Relaxed structures: F-43m CdS(100) on P-3m1 Ag2BaS2(10-11)

6 cells of CdS(100) on 3 of Ag2BaS2(10-11), with [011] along [2-1-1-3]; the film is strained by +4.9% and −1.8% in the plane and −2.4% along its normal. The learned potential PET-MAD placed the film on the substrate, for up to three pairs of terminations. DFT then relaxed up to 6 Å on each side of the interface, with the rest of the substrate held and the rest of the film rigid, and the same atoms of each slab alone.

The interface (42 Ag, 21 Ba, 48 Cd and 90 S atoms), relaxed in r2SCAN+rVV10:
201
Lattice="2.1763 8.1296 0 -13.0578 0 0 0 0 57.6" pbc="T T F"
S -10.883 3.649 6.837
S -6.53 3.649 6.837
S -2.177 3.649 6.837
Ag -8.706 2.37 7.024
Ag -4.354 2.37 7.024
Ag -0.001 2.37 7.024
Ba -8.707 5.799 7.099
Ba -4.354 5.799 7.099
Ba -0.001 5.799 7.099
S -10.884 7.981 7.466
S -6.531 7.981 7.466
S -2.179 7.981 7.466
Ag -10.883 1.087 8.35
Ag -6.53 1.087 8.35
Ag -2.177 1.087 8.35
Ag -10.882 3.968 9.439
Ag -6.529 3.968 9.439
Ag -2.177 3.968 9.439
S -8.706 5.306 10.22
S -4.353 5.306 10.22
S -0.001 5.306 10.22
Ba -10.884 7.499 10.548
Ba -6.531 7.499 10.548
Ba -2.179 7.499 10.548
S -10.882 1.629 10.851
S -6.53 1.629 10.851
S -2.177 1.629 10.851
Ag -8.705 2.958 11.518
Ag -4.353 2.958 11.518
Ag 0 2.958 11.518
Ag -8.705 5.7 12.919
Ag -4.353 5.7 12.919
Ag 0 5.7 12.919
S -10.882 7.052 13.63
S -6.529 7.052 13.63
S -2.176 7.052 13.63
Ba -10.882 1.138 13.889
Ba -6.529 1.138 13.889
Ba -2.176 1.138 13.889
S -8.705 3.354 14.147
S -4.353 3.354 14.147
S 0 3.354 14.147
Ag -10.882 4.706 14.858
Ag -6.529 4.706 14.858
Ag -2.176 4.706 14.858
Ag -10.882 7.448 16.259
Ag -6.529 7.448 16.259
Ag -2.176 7.448 16.259
S -10.882 0.67 16.97
S -6.529 0.67 16.97
S -2.176 0.67 16.97
Ba -8.705 2.886 17.228
Ba -4.353 2.886 17.228
Ba 0 2.886 17.228
S -10.882 5.102 17.487
S -6.529 5.102 17.487
S -2.176 5.102 17.487
Ag -8.705 6.454 18.198
Ag -4.353 6.454 18.198
Ag 0 6.454 18.198
Ag -10.882 1.067 19.599
Ag -6.529 1.067 19.599
Ag -2.176 1.067 19.599
S -8.705 2.418 20.31
S -4.353 2.418 20.31
S 0 2.418 20.31
Ba -10.882 4.634 20.568
Ba -6.529 4.634 20.568
Ba -2.176 4.634 20.568
S -8.705 6.85 20.827
S -4.353 6.85 20.827
S 0 6.85 20.827
Ag -8.705 0.072 21.538
Ag -4.353 0.072 21.538
Ag 0 0.072 21.538
Ag -8.705 2.814 22.939
Ag -4.353 2.814 22.939
Ag 0 2.814 22.939
S -10.898 4.143 23.607
S -6.491 4.189 23.627
S -2.193 4.17 23.614
Ba -8.675 6.353 23.935
Ba -0.021 6.439 23.87
Ba -4.331 6.423 23.96
S -8.651 0.444 24.247
S 0.024 0.417 24.167
S -4.333 0.511 24.17
Ag -10.801 1.594 24.896
Ag -6.553 1.827 24.874
Ag -2.071 1.817 24.906
Ag 0.965 3.896 25.843
Ag -2.148 4.504 26.191
Ag -6.44 4.601 26.201
S -0.118 5.872 26.986
S -8.479 5.972 27
S -4.252 6.02 27.148
Ba -4.237 0.154 27.247
Ag -9.651 3.957 27.271
Ba -10.891 7.9 27.319
S -11.001 2.026 27.478
S -2.013 2.156 27.499
S -6.404 2.324 27.49
Ba -8.657 0.064 27.836
Ag -4.174 3.446 27.992
Ag -0.113 3.58 28.425
Cd -7.549 3.793 29.249
Cd -3.388 6.017 29.59
S -4.625 0.031 30.377
S -7.145 5.955 30.401
S 1.731 7.176 30.448
S -8.479 1.782 30.499
Cd 0.08 1.34 30.72
S -3.681 3.859 30.655
S 0.678 3.626 30.824
Cd -9.196 6.485 31.797
Cd -0.43 7.677 31.827
Cd -6.515 0.961 31.854
Cd -10.264 2.567 32.031
Cd -1.598 3.809 32.056
Cd -5.491 5.015 32.081
S -11.011 0.447 33.312
S -1.978 1.594 33.318
S -5.997 2.934 33.419
S -9.855 4.616 33.413
S -0.89 5.784 33.431
S -4.867 7.1 33.394
Cd 0.036 1.035 34.806
Cd -3.954 2.39 34.806
Cd -7.944 3.745 34.806
Cd 1.124 5.1 34.806
Cd -2.866 6.455 34.806
Cd -6.856 7.81 34.806
S -4.498 0.358 36.237
S -8.488 1.713 36.237
S 0.58 3.068 36.237
S -3.41 4.423 36.237
S -7.4 5.777 36.237
S 1.668 7.132 36.237
Cd -6.493 1.035 37.668
Cd -10.483 2.39 37.668
Cd -1.415 3.745 37.668
Cd -5.405 5.1 37.668
Cd -9.395 6.455 37.668
Cd -0.327 7.81 37.668
S -11.027 0.358 39.098
S -1.959 1.713 39.098
S -5.949 3.068 39.098
S -9.939 4.423 39.098
S -0.871 5.777 39.098
S -4.861 7.132 39.098
Cd 0.036 1.035 40.529
Cd -3.954 2.39 40.529
Cd -7.944 3.745 40.529
Cd 1.124 5.1 40.529
Cd -2.866 6.455 40.529
Cd -6.856 7.81 40.529
S -4.498 0.358 41.96
S -8.488 1.713 41.96
S 0.58 3.068 41.96
S -3.41 4.423 41.96
S -7.4 5.777 41.96
S 1.668 7.132 41.96
Cd -6.493 1.035 43.39
Cd -10.483 2.39 43.39
Cd -1.415 3.745 43.39
Cd -5.405 5.1 43.39
Cd -9.395 6.455 43.39
Cd -0.327 7.81 43.39
S -11.027 0.358 44.821
S -1.959 1.713 44.821
S -5.949 3.068 44.821
S -9.939 4.423 44.821
S -0.871 5.777 44.821
S -4.861 7.132 44.821
Cd 0.036 1.035 46.252
Cd -3.954 2.39 46.252
Cd -7.944 3.745 46.252
Cd 1.124 5.1 46.252
Cd -2.866 6.455 46.252
Cd -6.856 7.81 46.252
S -4.479 0.366 47.669
S -8.513 1.707 47.668
S 0.599 3.076 47.669
S -3.435 4.417 47.668
S -7.381 5.785 47.669
S 1.643 7.127 47.668
Cd -6.499 1.028 49.078
Cd -1.421 3.737 49.078
Cd -9.401 6.447 49.078
Cd -10.487 2.386 49.161
Cd -5.409 5.096 49.161
Cd -0.331 7.806 49.161
S -11.252 0.392 50.575
S -1.742 1.67 50.579
S -6.174 3.102 50.575
S -9.722 4.38 50.579
S -1.096 5.812 50.575
S -4.644 7.09 50.579
Cd -3.96 2.381 50.759
Cd 1.118 5.091 50.759
Cd -6.862 7.801 50.759

The strained slab of F-43m CdS(100) alone (48 Cd and 48 S atoms), relaxed in r2SCAN+rVV10:
96
Lattice="2.1763 8.1296 0 -13.0578 0 0 0 0 33.6" pbc="T T F"
Cd 0.039 1.027 6.572
Cd -7.94 3.736 6.572
Cd -2.862 6.447 6.573
S -8.578 1.494 6.749
S -3.499 4.206 6.749
S 1.578 6.915 6.748
S -4.406 0.558 6.755
S 0.672 3.267 6.755
S -7.308 5.976 6.755
Cd -6.497 1.019 8.164
Cd -10.48 2.373 8.247
Cd -1.418 3.73 8.165
Cd -5.403 5.083 8.247
Cd -9.398 6.439 8.165
Cd -0.324 7.794 8.247
S -11.046 0.327 9.66
S -1.942 1.711 9.661
S -5.969 3.037 9.66
S -9.922 4.42 9.661
S -0.89 5.747 9.66
S -4.844 7.13 9.66
Cd 0.033 1.015 11.075
Cd -3.957 2.37 11.075
Cd -7.947 3.724 11.075
Cd 1.121 5.08 11.075
Cd -2.869 6.434 11.075
Cd -6.858 7.789 11.075
S -4.501 0.337 12.506
S -8.491 1.692 12.506
S 0.577 3.047 12.506
S -3.413 4.402 12.506
S -7.402 5.757 12.506
S 1.665 7.112 12.506
Cd -6.496 1.015 13.936
Cd -10.486 2.37 13.936
Cd -1.418 3.724 13.936
Cd -5.407 5.08 13.936
Cd -9.397 6.434 13.936
Cd -0.329 7.789 13.936
S -11.03 0.337 15.367
S -1.962 1.692 15.367
S -5.952 3.047 15.367
S -9.941 4.402 15.367
S -0.874 5.757 15.367
S -4.863 7.112 15.367
Cd 0.033 1.015 16.798
Cd -3.957 2.37 16.798
Cd -7.947 3.724 16.798
Cd 1.121 5.08 16.798
Cd -2.869 6.434 16.798
Cd -6.858 7.789 16.798
S -4.501 0.337 18.228
S -8.491 1.692 18.228
S 0.577 3.047 18.228
S -3.413 4.402 18.228
S -7.402 5.757 18.228
S 1.665 7.112 18.228
Cd -6.496 1.015 19.659
Cd -10.486 2.37 19.659
Cd -1.418 3.724 19.659
Cd -5.407 5.08 19.659
Cd -9.397 6.434 19.659
Cd -0.329 7.789 19.659
S -11.03 0.337 21.089
S -1.962 1.692 21.089
S -5.952 3.047 21.089
S -9.941 4.402 21.089
S -0.874 5.757 21.089
S -4.863 7.112 21.089
Cd 0.033 1.015 22.52
Cd -3.957 2.37 22.52
Cd -7.947 3.724 22.52
Cd 1.121 5.08 22.52
Cd -2.869 6.434 22.52
Cd -6.858 7.789 22.52
S -4.482 0.345 23.937
S -8.515 1.687 23.937
S 0.596 3.055 23.937
S -3.437 4.396 23.937
S -7.383 5.765 23.937
S 1.641 7.106 23.937
Cd -6.501 1.007 25.346
Cd -1.423 3.717 25.346
Cd -9.403 6.427 25.346
Cd -10.489 2.365 25.429
Cd -5.411 5.075 25.429
Cd -0.333 7.785 25.429
S -11.254 0.371 26.843
S -1.744 1.649 26.848
S -6.176 3.081 26.843
S -9.724 4.359 26.848
S -1.098 5.791 26.843
S -4.646 7.069 26.848
Cd -3.962 2.36 27.028
Cd 1.115 5.07 27.028
Cd -6.864 7.78 27.028

The interface (42 Ag, 21 Ba, 48 Cd and 90 S atoms), relaxed in r2SCAN+rVV10:
201
Lattice="2.1763 8.1296 0 -13.0578 0 0 0 0 60.48" pbc="T T F"
S -10.883 3.649 6.983
S -6.53 3.649 6.983
S -2.177 3.649 6.983
Ag -8.706 2.37 7.17
Ag -4.354 2.37 7.17
Ag -0.001 2.37 7.17
Ba -8.707 5.799 7.245
Ba -4.354 5.799 7.245
Ba -0.001 5.799 7.245
S -10.884 7.981 7.611
S -6.531 7.981 7.611
S -2.179 7.981 7.611
Ag -10.883 1.087 8.495
Ag -6.53 1.087 8.495
Ag -2.177 1.087 8.495
Ag -10.882 3.968 9.584
Ag -6.529 3.968 9.584
Ag -2.177 3.968 9.584
S -8.706 5.306 10.366
S -4.353 5.306 10.366
S -0.001 5.306 10.366
Ba -10.884 7.499 10.693
Ba -6.531 7.499 10.693
Ba -2.179 7.499 10.693
S -10.882 1.629 10.997
S -6.53 1.629 10.997
S -2.177 1.629 10.997
Ag -8.705 2.958 11.664
Ag -4.353 2.958 11.664
Ag 0 2.958 11.664
Ag -8.705 5.7 13.065
Ag -4.353 5.7 13.065
Ag 0 5.7 13.065
S -10.882 7.052 13.776
S -6.529 7.052 13.776
S -2.176 7.052 13.776
Ba -10.882 1.138 14.034
Ba -6.529 1.138 14.034
Ba -2.176 1.138 14.034
S -8.705 3.354 14.293
S -4.353 3.354 14.293
S 0 3.354 14.293
Ag -10.882 4.706 15.004
Ag -6.529 4.706 15.004
Ag -2.176 4.706 15.004
Ag -10.882 7.448 16.405
Ag -6.529 7.448 16.405
Ag -2.176 7.448 16.405
S -10.882 0.67 17.116
S -6.529 0.67 17.116
S -2.176 0.67 17.116
Ba -8.705 2.886 17.374
Ba -4.353 2.886 17.374
Ba 0 2.886 17.374
S -10.882 5.102 17.633
S -6.529 5.102 17.633
S -2.176 5.102 17.633
Ag -8.705 6.454 18.343
Ag -4.353 6.454 18.343
Ag 0 6.454 18.343
Ag -10.882 1.067 19.745
Ag -6.529 1.067 19.745
Ag -2.176 1.067 19.745
S -8.705 2.418 20.455
S -4.353 2.418 20.455
S 0 2.418 20.455
Ba -10.882 4.634 20.714
Ba -6.529 4.634 20.714
Ba -2.176 4.634 20.714
S -8.705 6.85 20.972
S -4.353 6.85 20.972
S 0 6.85 20.972
Ag -8.705 0.072 21.683
Ag -4.353 0.072 21.683
Ag 0 0.072 21.683
Ag -8.705 2.814 23.084
Ag -4.353 2.814 23.084
Ag 0 2.814 23.084
S -10.886 4.126 23.776
S -6.515 4.157 23.782
S -2.177 4.154 23.77
Ba -8.697 6.386 24.046
Ba 0.001 6.414 24.022
Ba -4.337 6.4 24.082
S -8.708 0.472 24.357
S -4.343 0.496 24.37
S 0.036 0.471 24.378
Ag -6.546 1.808 25.094
Ag -2.127 1.797 25.071
Ag -10.857 1.82 25.184
Ag -2.144 4.605 26.343
Ag -10.979 4.657 26.309
Ag -6.459 4.646 26.352
S -0.039 5.979 27.032
S -8.723 5.894 27.076
S -4.303 5.923 27.204
Ba -4.329 0.056 27.497
Ba -10.86 8.061 27.513
Ba -6.518 8.087 27.516
S -2.039 2.199 27.636
Ag -8.752 3.431 27.583
S -6.556 2.201 27.672
S -10.87 2.123 27.793
Ag -4.303 3.504 27.941
Ag 0.07 3.538 28.067
S 1.098 5.129 30.069
S -4.194 1.96 30.211
S -7.249 6.782 30.323
Cd -10.425 4.289 31.729
Cd -2.508 1.594 31.88
Cd -5.773 2.607 31.891
Cd -0.466 5.375 31.875
Cd -5.462 6.864 31.926
Cd -8.536 8.061 31.904
S -10.583 2.115 33.108
S -6.688 0.64 33.247
S -1.48 3.475 33.217
S -0.455 7.539 33.215
S -5.529 4.697 33.271
S -9.545 6.133 33.29
Cd -4.643 0.005 34.673
Cd -8.657 1.404 34.69
Cd 0.49 2.703 34.669
Cd -3.494 4.09 34.688
Cd -7.548 5.424 34.68
Cd 1.515 6.817 34.686
S -0.097 0.699 36.099
S -4.087 2.054 36.099
S -8.077 3.409 36.099
S 0.991 4.763 36.099
S -2.999 6.118 36.099
S -6.988 7.473 36.099
Cd -11.16 0.021 37.53
Cd -2.092 1.376 37.53
Cd -6.082 2.731 37.53
Cd -10.072 4.086 37.53
Cd -1.004 5.441 37.53
Cd -4.994 6.796 37.53
S -6.626 0.699 38.96
S -10.616 2.054 38.96
S -1.548 3.409 38.96
S -5.538 4.763 38.96
S -9.527 6.118 38.96
S -0.46 7.473 38.96
Cd -4.631 0.021 40.391
Cd -8.621 1.376 40.391
Cd 0.447 2.731 40.391
Cd -3.543 4.086 40.391
Cd -7.533 5.441 40.391
Cd 1.535 6.796 40.391
S -0.097 0.699 41.822
S -4.087 2.054 41.822
S -8.077 3.409 41.822
S 0.991 4.763 41.822
S -2.999 6.118 41.822
S -6.988 7.473 41.822
Cd -11.16 0.021 43.252
Cd -2.092 1.376 43.252
Cd -6.082 2.731 43.252
Cd -10.072 4.086 43.252
Cd -1.004 5.441 43.252
Cd -4.994 6.796 43.252
S -6.626 0.699 44.683
S -10.616 2.054 44.683
S -1.548 3.409 44.683
S -5.538 4.763 44.683
S -9.527 6.118 44.683
S -0.46 7.473 44.683
Cd -4.631 0.021 46.113
Cd -8.621 1.376 46.113
Cd 0.447 2.731 46.113
Cd -3.543 4.086 46.113
Cd -7.533 5.441 46.113
Cd 1.535 6.796 46.113
S -0.097 0.699 47.544
S -4.087 2.054 47.544
S -8.077 3.409 47.544
S 0.991 4.763 47.544
S -2.999 6.118 47.544
S -6.988 7.473 47.544
Cd -11.143 0.001 48.96
Cd -2.112 1.386 48.959
Cd -6.065 2.711 48.96
Cd -10.092 4.096 48.959
Cd -0.987 5.42 48.96
Cd -5.014 6.806 48.959
S -6.624 0.692 50.428
S -10.619 2.05 50.375
S -1.546 3.402 50.428
S -5.541 4.76 50.375
S -9.526 6.112 50.428
S -0.462 7.47 50.375
Cd -8.479 1.828 51.761
Cd 0.311 2.263 51.765
Cd -3.401 4.537 51.761
Cd -7.669 4.973 51.765
Cd 1.677 7.247 51.761
Cd -2.591 7.683 51.765
S -0.131 0.696 53.503
S -8.111 3.406 53.503
S -3.033 6.116 53.503

The strained slab of F-43m CdS(100) alone (48 Cd and 48 S atoms), relaxed in r2SCAN+rVV10:
96
Lattice="2.1763 8.1296 0 -13.0578 0 0 0 0 38.4" pbc="T T F"
S -4.1 2.011 7.516
S 0.967 4.699 7.518
S -7.004 7.425 7.517
Cd -2.541 1.547 9.254
Cd -5.604 2.605 9.265
Cd -10.522 4.26 9.254
Cd -0.524 5.326 9.265
Cd -5.447 6.951 9.254
Cd -8.498 8.044 9.265
S -6.617 0.704 10.647
S -10.595 2.077 10.596
S -5.523 4.774 10.594
S -9.516 6.138 10.646
S -0.441 7.493 10.592
S -1.537 3.424 10.651
Cd -4.617 0.001 12.055
Cd -8.611 1.403 12.061
Cd 0.461 2.711 12.055
Cd -3.536 4.114 12.062
Cd -7.521 5.421 12.055
Cd 1.543 6.824 12.062
S -0.091 0.705 13.48
S -4.081 2.06 13.48
S -8.071 3.415 13.48
S 0.997 4.77 13.48
S -2.993 6.125 13.48
S -6.982 7.479 13.48
Cd -11.154 0.027 14.91
Cd -2.086 1.382 14.91
Cd -6.076 2.737 14.91
Cd -10.066 4.092 14.91
Cd -0.998 5.447 14.91
Cd -4.987 6.802 14.91
S -6.62 0.705 16.341
S -10.61 2.06 16.341
S -1.542 3.415 16.341
S -5.531 4.77 16.341
S -9.521 6.125 16.341
S -0.454 7.479 16.341
Cd -4.625 0.027 17.772
Cd -8.615 1.382 17.772
Cd 0.453 2.737 17.772
Cd -3.537 4.092 17.772
Cd -7.527 5.447 17.772
Cd 1.542 6.802 17.772
S -0.091 0.705 19.202
S -4.081 2.06 19.202
S -8.071 3.415 19.202
S 0.997 4.77 19.202
S -2.993 6.125 19.202
S -6.982 7.479 19.202
Cd -11.154 0.027 20.633
Cd -2.086 1.382 20.633
Cd -6.076 2.737 20.633
Cd -10.066 4.092 20.633
Cd -0.998 5.447 20.633
Cd -4.987 6.802 20.633
S -6.62 0.705 22.064
S -10.61 2.06 22.064
S -1.542 3.415 22.064
S -5.531 4.77 22.064
S -9.521 6.125 22.064
S -0.454 7.479 22.064
Cd -4.625 0.027 23.494
Cd -8.615 1.382 23.494
Cd 0.453 2.737 23.494
Cd -3.537 4.092 23.494
Cd -7.527 5.447 23.494
Cd 1.542 6.802 23.494
S -0.091 0.705 24.925
S -4.081 2.06 24.925
S -8.071 3.415 24.925
S 0.997 4.77 24.925
S -2.993 6.125 24.925
S -6.982 7.479 24.925
Cd -11.137 0.007 26.341
Cd -2.106 1.392 26.34
Cd -6.059 2.717 26.341
Cd -10.086 4.102 26.34
Cd -0.981 5.426 26.341
Cd -5.008 6.812 26.34
S -6.618 0.698 27.809
S -10.613 2.057 27.755
S -1.54 3.408 27.809
S -5.534 4.766 27.755
S -9.52 6.118 27.809
S -0.456 7.476 27.755
Cd -8.473 1.834 29.142
Cd 0.317 2.269 29.146
Cd -3.395 4.544 29.142
Cd -7.663 4.979 29.146
Cd 1.683 7.254 29.142
Cd -2.585 7.689 29.146
S -0.125 0.702 30.884
S -8.104 3.412 30.884
S -3.026 6.122 30.884
